Relaxed structures from a DFT study of Cl on C's site in SiC (P63mc)

They can include metastable forms and reference structures, such as a clean host or a free molecule. Learned potentials proposed many of the starting structures, and made any amorphous part.

A periodic cell (C79ClSi80, charge +2, net moment 1 μB), relaxed in HSE06:
160
Lattice="-6.1558 10.6622 0 7.6948 -2.6655 -10.0772 -12.3116 -5.3311 0" pbc="T T T"
Si -0.011 -5.321 -10.069
Si 1.546 -2.637 -10.062
Si 4.62 -2.627 -10.066
Si -6.192 -0.042 -10.075
Si -3.076 -0.019 -10.064
Si 0.032 -0.033 -10.071
Si -7.747 2.655 -10.074
Si 1.588 2.657 -10.071
Si 0.01 5.344 -10.064
Si 3.072 5.33 -10.074
Si -4.919 2.488 -9.956
Si -1.237 2.492 -9.954
Si -3.076 5.925 -9.86
C -6.154 -5.325 -8.191
C -3.077 -5.332 -8.192
C -7.696 -2.666 -8.191
C -4.616 -2.662 -8.193
C -1.539 -2.665 -8.192
C 1.524 -2.653 -8.173
C 4.632 -2.652 -8.176
C -9.236 -0.001 -8.187
C -6.163 -0.005 -8.189
C -3.076 -0.002 -8.189
C 0.002 0.001 -8.186
C 3.077 0.001 -8.189
C -10.773 2.665 -8.191
C -7.702 2.662 -8.189
C -4.63 2.656 -8.167
C -1.527 2.659 -8.165
C 1.544 2.666 -8.185
C -6.155 5.333 -8.19
C 0 5.334 -8.185
C -3.077 5.324 -8.131
Si -4.619 -6.221 -7.571
Si -6.157 -3.551 -7.571
Si -3.077 -3.553 -7.572
Si -0.003 -3.546 -7.552
Si -7.704 -0.896 -7.554
Si -4.62 -0.89 -7.565
Si -1.534 -0.895 -7.554
Si 4.619 -0.881 -7.561
Si -9.244 1.774 -7.555
Si 3.085 1.774 -7.554
Si -7.696 4.442 -7.566
Si 1.542 4.444 -7.551
Si 0.003 7.118 -7.55
Si 1.54 -0.886 -7.546
Si -6.191 1.756 -7.526
Si -3.077 1.758 -7.548
Si 0.033 1.76 -7.521
Si -4.628 4.452 -7.546
Si -1.526 4.453 -7.541
Si -3.078 7.144 -7.545
C -7.707 -6.221 -5.668
C -9.234 -3.554 -5.662
C -6.157 -3.55 -5.673
C -3.076 -3.552 -5.674
C -10.773 -0.888 -5.66
C -7.696 -0.889 -5.661
C -4.616 -0.874 -5.674
C -1.539 -0.888 -5.663
C 1.536 -0.885 -5.656
C -12.312 1.778 -5.657
C -9.235 1.777 -5.66
C -6.159 1.775 -5.653
C -3.076 1.782 -5.667
C -10.773 4.441 -5.672
C -7.684 4.436 -5.674
C -4.617 4.442 -5.664
C -1.536 4.443 -5.659
C -6.156 7.107 -5.661
C -3.08 7.119 -5.651
C 0.003 1.776 -5.648
Si -6.174 -5.339 -5.095
Si -4.616 -2.644 -5.093
Si -9.217 5.322 -5.097
Si -10.769 -2.662 -5.032
Si -7.7 -2.664 -5.046
Si -1.534 -2.664 -5.046
Si -12.309 0.001 -5.035
Si -9.235 -0.001 -5.038
Si -6.16 -0.001 -5.038
Si -3.074 0.005 -5.042
Si 0 -0.003 -5.031
Si 3.071 0.002 -5.04
Si -10.774 2.662 -5.044
Si -7.698 2.663 -5.04
Si -4.616 2.669 -5.038
Si -1.537 2.67 -5.033
Si -6.151 5.333 -5.042
Si -3.077 5.337 -5.041
Si -4.618 8 -5.035
Si -1.542 7.996 -5.039
C -7.697 -2.667 -3.152
C -4.616 -2.647 -3.178
C -6.153 0 -3.153
C -3.079 0.003 -3.156
C -7.692 2.667 -3.151
C -4.616 2.669 -3.156
C -1.54 2.668 -3.15
C -12.328 5.322 -3.176
C -9.217 5.322 -3.179
C -6.154 5.329 -3.152
C -3.079 5.332 -3.154
C -7.693 7.996 -3.152
C -9.237 -5.333 -3.15
C -10.773 -2.665 -3.147
C -12.311 0.001 -3.149
C -9.233 0 -3.149
C -0.003 -0.001 -3.146
C -13.853 2.667 -3.149
C -10.772 2.667 -3.144
C -4.621 7.997 -3.147
Si -10.772 6.22 -2.889
Si -10.779 -4.441 -2.522
Si -7.713 -4.439 -2.537
Si -12.312 -1.776 -2.519
Si -9.239 -1.775 -2.519
Si -6.17 -1.769 -2.531
Si -3.063 -1.766 -2.532
Si -13.852 0.884 -2.525
Si -10.773 0.882 -2.52
Si -7.694 0.886 -2.521
Si -4.615 0.896 -2.524
Si -1.539 0.894 -2.517
Si -12.318 3.538 -2.535
Si -9.228 3.54 -2.535
Si -15.395 3.552 -2.522
Si -6.15 3.553 -2.523
Si -3.077 3.556 -2.521
Si -7.678 6.225 -2.537
Si -4.612 6.221 -2.524
Si -6.153 8.888 -2.517
C -10.787 -4.44 -0.627
C -12.309 -1.771 -0.626
C -9.236 -1.779 -0.625
C -6.197 -1.759 -0.646
C -13.852 0.874 -0.63
C -10.77 0.89 -0.626
C -7.697 0.888 -0.628
C -4.616 0.908 -0.636
C -1.534 0.906 -0.625
C -12.325 3.524 -0.628
C -9.223 3.531 -0.629
C -15.396 3.55 -0.625
C -6.152 3.555 -0.625
C -3.076 3.556 -0.627
C -13.879 6.218 -0.629
Cl -10.774 6.226 -0.626
C -7.668 6.222 -0.629
C -4.605 6.223 -0.628
C -9.19 8.91 -0.646
C -6.157 8.884 -0.623
Si -13.846 -2.656 -0.004
Si -10.778 -2.662 -0.003
Si -12.309 -0.003 -0.004
Si -9.232 -0.002 -0.001
Si -0.012 0.003 0
Si -4.608 2.671 -0.001
Si -3.075 5.323 -0.001

A periodic cell (C79ClSi80, charge +1), relaxed in HSE06:
160
Lattice="-6.1558 10.6622 0 7.6948 -2.6655 -10.0772 -12.3116 -5.3311 0" pbc="T T T"
Si -0.005 -5.32 -10.075
Si -3.074 -0.02 -10.068
Si 0.036 -0.04 -10.073
Si 1.583 2.658 -10.073
Si 0.003 5.346 -10.07
Si 1.592 -2.665 -10.042
Si 4.579 -2.651 -10.047
Si -4.913 2.491 -9.962
Si -1.237 2.49 -9.957
Si -3.077 6.034 -9.818
C -6.152 -5.319 -8.193
C -3.078 -5.332 -8.193
C -7.696 -2.665 -8.193
C -4.616 -2.66 -8.195
C -1.543 -2.666 -8.194
C 1.502 -2.635 -8.155
C 4.653 -2.634 -8.159
C -9.236 -0.001 -8.189
C -6.164 -0.007 -8.191
C -3.076 -0.001 -8.192
C 0.002 0.005 -8.187
C 3.077 0.003 -8.189
C -10.77 2.664 -8.192
C -7.702 2.661 -8.19
C -4.633 2.651 -8.171
C -1.523 2.656 -8.168
C 1.545 2.668 -8.186
C -6.154 5.332 -8.193
C -0.002 5.334 -8.186
C -3.077 5.297 -8.124
Si -4.621 -6.221 -7.574
Si -3.077 -3.553 -7.575
Si -6.156 -3.549 -7.574
Si -0.003 -3.542 -7.553
Si -7.704 -0.896 -7.557
Si -4.619 -0.889 -7.567
Si -1.531 -0.895 -7.558
Si 4.624 -0.878 -7.558
Si -9.243 1.775 -7.558
Si -3.076 1.762 -7.553
Si 3.083 1.774 -7.557
Si -7.694 4.443 -7.569
Si 1.539 4.446 -7.554
Si -3.078 7.143 -7.609
Si 1.535 -0.883 -7.543
Si -6.189 1.756 -7.533
Si 0.031 1.762 -7.528
Si -4.62 4.45 -7.55
Si -1.535 4.451 -7.545
Si 0.003 7.122 -7.55
C -7.707 -6.215 -5.665
C -9.236 -3.552 -5.665
C -3.076 -3.552 -5.677
C -6.157 -3.549 -5.676
C -10.772 -0.888 -5.661
C -7.695 -0.888 -5.664
C -4.616 -0.874 -5.677
C -1.538 -0.887 -5.666
C 1.537 -0.88 -5.652
C -12.31 1.776 -5.656
C -9.235 1.777 -5.662
C -6.159 1.775 -5.657
C -3.076 1.782 -5.671
C 0.002 1.777 -5.651
C -10.774 4.441 -5.673
C -7.685 4.435 -5.675
C -4.62 4.442 -5.666
C -1.533 4.442 -5.659
C -6.157 7.105 -5.662
C -3.079 7.122 -5.672
Si -6.174 -5.337 -5.092
Si -4.616 -2.645 -5.09
Si -9.218 5.322 -5.096
Si -3.077 5.346 -5.055
Si -1.549 7.994 -5.05
Si -10.77 -2.662 -5.035
Si -7.701 -2.665 -5.049
Si -1.532 -2.666 -5.049
Si -12.309 0 -5.036
Si -9.234 -0.001 -5.038
Si -6.159 -0.001 -5.038
Si -3.073 0.005 -5.042
Si 0 -0.002 -5.031
Si 3.071 0.004 -5.039
Si -10.775 2.661 -5.045
Si -7.697 2.662 -5.041
Si -4.616 2.673 -5.043
Si -1.538 2.671 -5.034
Si -6.151 5.332 -5.044
Si -4.611 7.997 -5.046
C -7.7 -2.669 -3.16
C -4.616 -2.649 -3.18
C -6.152 -0.002 -3.157
C -3.08 0.002 -3.159
C -13.852 2.667 -3.153
C -7.691 2.664 -3.153
C -4.616 2.671 -3.165
C -1.541 2.666 -3.151
C -12.326 5.323 -3.175
C -9.217 5.321 -3.179
C -6.155 5.329 -3.153
C -3.078 5.333 -3.16
C -7.692 7.995 -3.16
C -4.62 7.997 -3.152
C -9.238 -5.332 -3.149
C -10.774 -2.666 -3.149
C -12.31 0 -3.148
C -9.23 0 -3.149
C -0.006 0 -3.146
C -10.771 2.666 -3.146
Si -10.772 6.221 -2.869
Si -10.782 -4.442 -2.521
Si -7.713 -4.437 -2.536
Si -12.314 -1.778 -2.519
Si -9.238 -1.777 -2.52
Si -6.172 -1.774 -2.526
Si -3.061 -1.769 -2.527
Si -13.853 0.884 -2.529
Si -10.77 0.881 -2.52
Si -7.688 0.883 -2.511
Si -4.615 0.9 -2.525
Si -1.544 0.892 -2.508
Si -12.318 3.538 -2.537
Si -9.226 3.538 -2.535
Si -15.396 3.55 -2.525
Si -6.149 3.553 -2.524
Si -3.078 3.558 -2.525
Si -7.678 6.227 -2.537
Si -4.612 6.222 -2.527
Si -6.154 8.887 -2.519
C -6.21 -1.774 -0.66
C -4.615 0.933 -0.651
C -9.178 8.899 -0.659
C -10.79 -4.441 -0.627
C -12.31 -1.773 -0.627
C -9.237 -1.782 -0.627
C -13.851 0.875 -0.632
C -10.767 0.888 -0.627
C -7.682 0.881 -0.622
C -1.546 0.902 -0.62
C -15.396 3.548 -0.627
C -12.324 3.521 -0.631
C -9.221 3.527 -0.632
C -6.152 3.558 -0.627
C -3.075 3.561 -0.629
C -13.881 6.215 -0.631
Cl -10.773 6.231 -0.621
C -7.668 6.221 -0.631
C -4.605 6.223 -0.63
C -6.156 8.883 -0.625
Si -10.778 -2.663 -0.005
Si -12.307 -0.004 -0.006
Si -9.22 -0.003 -0.003
Si -0.022 0.003 -0.003
Si -13.884 2.625 -0.001
Si -4.608 2.674 -0.006
Si -1.539 2.669 -0.006
Si -15.441 5.32 0.001
Si -3.074 5.324 -0.004
Si -4.625 7.996 0

A periodic cell (C79ClSi80, net moment 1 μB), relaxed in HSE06:
160
Lattice="-6.1558 10.6622 0 7.6948 -2.6655 -10.0772 -12.3116 -5.3311 0" pbc="T T T"
Si -0.017 -5.317 -10.066
Si 1.522 -2.619 -10.073
Si 4.628 -2.63 -10.075
Si -6.189 -0.032 -10.075
Si -3.072 -0.007 -10.073
Si -7.746 2.656 -10.076
Si 0.01 5.327 -10.07
Si 0.025 0.05 -10.039
Si -4.884 2.521 -9.97
Si 1.524 2.625 -10.042
Si -3.084 5.635 -9.968
Si -0.942 2.322 -9.819
C -6.154 -5.331 -8.196
C -3.079 -5.333 -8.197
C -7.687 -2.668 -8.198
C -4.613 -2.663 -8.196
C -1.538 -2.666 -8.2
C 1.544 -2.665 -8.186
C 4.619 -2.662 -8.189
C -9.235 0.004 -8.189
C -6.165 -0.005 -8.19
C -3.076 0.002 -8.191
C 0.009 -0.047 -8.153
C 3.079 0.001 -8.189
C -10.779 2.661 -8.199
C -7.708 2.663 -8.191
C -4.643 2.658 -8.166
C 1.587 2.682 -8.153
C -6.159 5.336 -8.19
C 0 5.327 -8.185
C -3.081 5.352 -8.163
C -1.567 2.682 -8.117
Si -4.619 -6.227 -7.573
Si -3.072 -3.551 -7.575
Si -6.155 -3.55 -7.573
Si -0.002 -3.542 -7.557
Si -7.704 -0.898 -7.557
Si -4.617 -0.886 -7.565
Si -1.531 -0.897 -7.551
Si 4.616 -0.883 -7.562
Si -9.245 1.774 -7.558
Si 0.029 1.761 -7.61
Si -7.7 4.442 -7.563
Si -0.001 7.106 -7.558
Si 1.542 -0.894 -7.541
Si -6.192 1.759 -7.532
Si -3.076 1.772 -7.547
Si 3.094 1.781 -7.547
Si -1.534 4.442 -7.543
Si 1.551 4.439 -7.545
Si -4.631 4.451 -7.55
Si -3.077 7.14 -7.53
C -7.698 -6.224 -5.676
C -9.227 -3.56 -5.652
C -6.169 -3.545 -5.686
C -3.062 -3.545 -5.689
C -10.773 -0.886 -5.653
C -7.699 -0.89 -5.661
C -4.619 -0.881 -5.679
C -1.542 -0.885 -5.661
C 1.546 -0.892 -5.651
C -12.316 1.775 -5.666
C -9.236 1.776 -5.664
C -6.163 1.774 -5.656
C -3.081 1.774 -5.663
C 0.013 1.771 -5.669
C -10.772 4.425 -5.688
C -7.687 4.439 -5.682
C -4.614 4.441 -5.668
C -1.538 4.447 -5.657
C -6.153 7.11 -5.665
C -3.079 7.11 -5.651
Si -6.149 -5.328 -5.077
Si -4.616 -2.671 -5.079
Si -10.777 2.662 -5.05
Si -1.526 2.658 -5.053
Si -9.237 5.334 -5.075
Si -9.23 -5.334 -5.038
Si -7.696 -2.667 -5.044
Si -1.537 -2.659 -5.049
Si -12.311 0 -5.036
Si -9.236 0.001 -5.035
Si -6.158 -0.005 -5.041
Si -3.08 -0.001 -5.043
Si 0.003 0.007 -5.045
Si -13.849 2.669 -5.04
Si -7.701 2.669 -5.039
Si -4.614 2.661 -5.043
Si 1.537 2.659 -5.044
Si -6.157 5.332 -5.043
Si -3.076 5.329 -5.035
Si -4.619 7.998 -5.03
C -4.618 -2.609 -3.172
C -6.158 0.006 -3.152
C -3.077 0.005 -3.152
C -0.003 -0.003 -3.151
C -13.858 2.661 -3.15
C -10.78 2.668 -3.159
C -7.694 2.668 -3.156
C -4.612 2.664 -3.164
C -1.535 2.667 -3.158
C -12.362 5.305 -3.17
C -9.186 5.305 -3.174
C -6.152 5.33 -3.159
C -3.08 5.328 -3.151
C -7.699 7.999 -3.158
C -9.24 -5.334 -3.147
C -10.769 -2.664 -3.149
C -7.691 -2.666 -3.143
C -12.312 0.002 -3.149
C -9.232 0.004 -3.147
Si -10.772 6.22 -3.127
C -4.622 7.992 -3.145
Si -10.78 -4.442 -2.527
Si -7.71 -4.446 -2.529
Si -12.31 -1.777 -2.525
Si -9.236 -1.772 -2.52
Si -6.158 -1.762 -2.529
Si -3.074 -1.766 -2.532
Si -13.854 0.882 -2.523
Si -10.774 0.89 -2.521
Si -7.694 0.898 -2.513
Si -4.616 0.893 -2.525
Si -1.536 0.893 -2.529
Si -15.398 3.55 -2.521
Si -12.322 3.545 -2.532
Si -9.235 3.547 -2.523
Si -6.148 3.551 -2.526
Si -3.075 3.551 -2.525
Si -7.685 6.223 -2.523
Si -4.619 6.213 -2.509
Si -6.159 8.884 -2.52
C -9.259 3.504 -0.655
C -6.116 3.534 -0.651
C -7.655 6.264 -0.654
C -10.789 -4.438 -0.631
C -12.309 -1.775 -0.63
C -9.235 -1.771 -0.626
C -6.176 -1.751 -0.624
C -13.851 0.877 -0.629
C -10.776 0.89 -0.627
C -7.692 0.905 -0.623
C -4.613 0.889 -0.626
C -1.535 0.896 -0.631
C -15.403 3.549 -0.625
C -12.331 3.535 -0.625
C -3.068 3.551 -0.63
C -13.89 6.226 -0.623
Cl -10.777 6.219 -0.618
C -4.613 6.208 -0.62
C -9.223 8.904 -0.625
C -6.16 8.887 -0.626
Si -13.845 -2.658 -0.006
Si -10.776 -2.66 -0.006
Si -12.308 -0.002 -0.005
Si -9.226 0.016 -0.006
Si -0.007 -0.004 -0.006
Si -4.606 2.668 -0.006
Si -3.083 5.326 -0.006
Si -4.63 7.978 -0.001
